Relaxed structures from a DFT study of N on C's site next to interstitial H in SiC (P63mc); 4H polytype, on the C site with 4 Si at 1.89 Å

They can include metastable forms, forms that only their symmetry keeps from distorting, and reference structures, such as a clean host or a free molecule. Many lattices were held, and may come from another functional. Learned potentials proposed many of the starting structures, and made any amorphous part.

A supercell with the defect (79 C, 1 H, 1 N and 80 Si atoms), relaxed in r2SCAN:
161
Lattice="-6.1558 10.6622 0 7.6948 -2.6655 -10.0772 -12.3116 -5.3311 0" pbc="T T T"
Si -0.01 -5.336 -10.062
Si -1.537 -2.667 -10.076
Si 1.536 -2.67 -10.074
Si -9.236 0.013 -10.062
Si 0.003 0.001 -10.076
Si 3.077 0 -10.075
Si 6.154 0.001 -10.073
Si 1.542 2.673 -10.073
Si 4.615 2.668 -10.074
N -7.605 2.614 -8.27
C -6.156 -5.329 -8.187
C -3.093 -5.288 -8.227
C -7.699 -2.655 -8.187
C -4.624 -2.657 -8.191
C -1.538 -2.661 -8.188
C 1.525 -2.679 -8.186
C 4.605 -2.664 -8.19
C -6.158 0.004 -8.195
C -3.077 0 -8.189
C 0.002 0.006 -8.188
C 3.073 0 -8.187
C -9.218 0.068 -8.176
C -10.814 2.659 -8.228
C -4.619 2.665 -8.195
C -1.541 2.666 -8.189
C 1.544 2.684 -8.186
C -6.205 5.284 -8.176
C -3.088 5.328 -8.188
C -0.005 5.329 -8.19
Si -4.593 -6.232 -7.563
Si -6.16 -3.554 -7.56
Si -0.019 -3.581 -7.556
Si -3.081 -3.541 -7.568
Si -7.707 -0.873 -7.557
Si -4.616 -0.888 -7.558
Si -1.536 -0.886 -7.557
Si 1.534 -0.894 -7.558
Si 4.618 -0.886 -7.56
Si -6.125 1.759 -7.575
Si -3.075 1.775 -7.558
Si 0.004 1.786 -7.557
Si 3.076 1.781 -7.558
Si -4.636 4.444 -7.557
Si -1.543 4.443 -7.559
Si 1.552 4.472 -7.556
Si -3.086 7.107 -7.559
Si -0.012 7.105 -7.568
Si -9.24 1.909 -7.515
Si -7.812 4.382 -7.514
H -9.11 3.486 -7.004
C -7.696 -6.22 -5.663
C -9.235 -3.554 -5.663
C -6.156 -3.555 -5.664
C -3.08 -3.552 -5.668
C -10.772 -0.889 -5.659
C -7.694 -0.893 -5.662
C -4.619 -0.886 -5.665
C -1.539 -0.887 -5.662
C 1.537 -0.888 -5.662
C -12.312 1.777 -5.669
C -6.167 1.783 -5.688
C -3.081 1.777 -5.665
C -0.002 1.778 -5.663
C -10.774 4.444 -5.662
C -4.613 4.444 -5.662
C -1.539 4.444 -5.664
C -6.157 7.108 -5.66
C -3.079 7.109 -5.664
C -9.224 1.754 -5.632
C -7.67 4.447 -5.631
Si -6.154 -5.332 -5.042
Si -7.693 -2.669 -5.042
Si -4.618 -2.666 -5.041
Si -1.54 -2.667 -5.041
Si -9.231 -0.013 -5.027
Si -6.16 -0.001 -5.044
Si -3.079 0 -5.04
Si 0 0.002 -5.038
Si 3.078 -0.001 -5.042
Si -10.77 2.664 -5.037
Si -7.695 2.667 -5.015
Si -4.618 2.669 -5.045
Si -1.54 2.668 -5.042
Si 1.539 2.665 -5.039
Si -9.231 5.332 -5.036
Si -6.143 5.337 -5.026
Si -3.075 5.332 -5.039
Si 0.002 5.333 -5.042
Si -4.618 7.997 -5.042
Si -1.537 7.996 -5.043
C -7.694 -2.668 -3.152
C -4.617 -2.666 -3.151
C -12.311 0 -3.153
C -6.157 0.001 -3.154
C -3.079 -0.001 -3.152
C -13.849 2.664 -3.152
C -4.62 2.663 -3.154
C -1.542 2.666 -3.156
C -7.695 7.996 -3.152
C -4.616 7.997 -3.152
C -9.232 -5.333 -3.15
C -10.772 -2.669 -3.146
C -9.232 -0.007 -3.141
C 0.001 0.001 -3.147
C -10.771 2.662 -3.148
C -7.689 2.663 -3.136
C -12.31 5.33 -3.149
C -9.232 5.331 -3.148
C -6.148 5.334 -3.138
C -3.078 5.332 -3.149
Si -10.769 -4.446 -2.516
Si -7.691 -4.444 -2.525
Si -12.315 -1.778 -2.523
Si -9.23 -1.78 -2.516
Si -6.157 -1.779 -2.519
Si -3.078 -1.778 -2.52
Si -13.849 0.886 -2.521
Si -10.77 0.884 -2.518
Si -7.694 0.885 -2.513
Si -4.618 0.887 -2.52
Si -1.541 0.891 -2.522
Si -15.388 3.551 -2.525
Si -12.309 3.551 -2.522
Si -9.232 3.553 -2.517
Si -6.152 3.557 -2.512
Si -3.079 3.554 -2.52
Si -10.77 6.22 -2.52
Si -7.692 6.22 -2.517
Si -4.613 6.224 -2.511
Si -6.155 8.882 -2.521
C -10.76 -4.45 -0.603
C -12.316 -1.777 -0.634
C -9.23 -1.778 -0.627
C -6.162 -1.782 -0.621
C -13.85 0.887 -0.626
C -10.771 0.886 -0.623
C -7.693 0.888 -0.621
C -4.621 0.888 -0.625
C -1.543 0.893 -0.633
C -15.385 3.552 -0.624
C -12.308 3.552 -0.626
C -9.232 3.554 -0.623
C -6.153 3.559 -0.619
C -3.08 3.556 -0.625
C -13.845 6.215 -0.623
C -10.77 6.22 -0.625
C -7.694 6.22 -0.623
C -4.614 6.231 -0.615
C -9.236 8.885 -0.625
C -6.157 8.882 -0.631
Si -10.774 -2.651 -0.01
Si -12.312 -0.002 -0.002
Si -3.081 0.001 -0.001
Si -0.014 -0.007 -0.011
Si -13.845 2.659 -0.007
Si -10.769 2.663 0
Si -15.367 5.318 -0.039
Si -12.302 5.328 -0.007
Si -9.231 5.331 -0.001
Si -10.775 7.997 0.001
Si -7.696 7.997 0
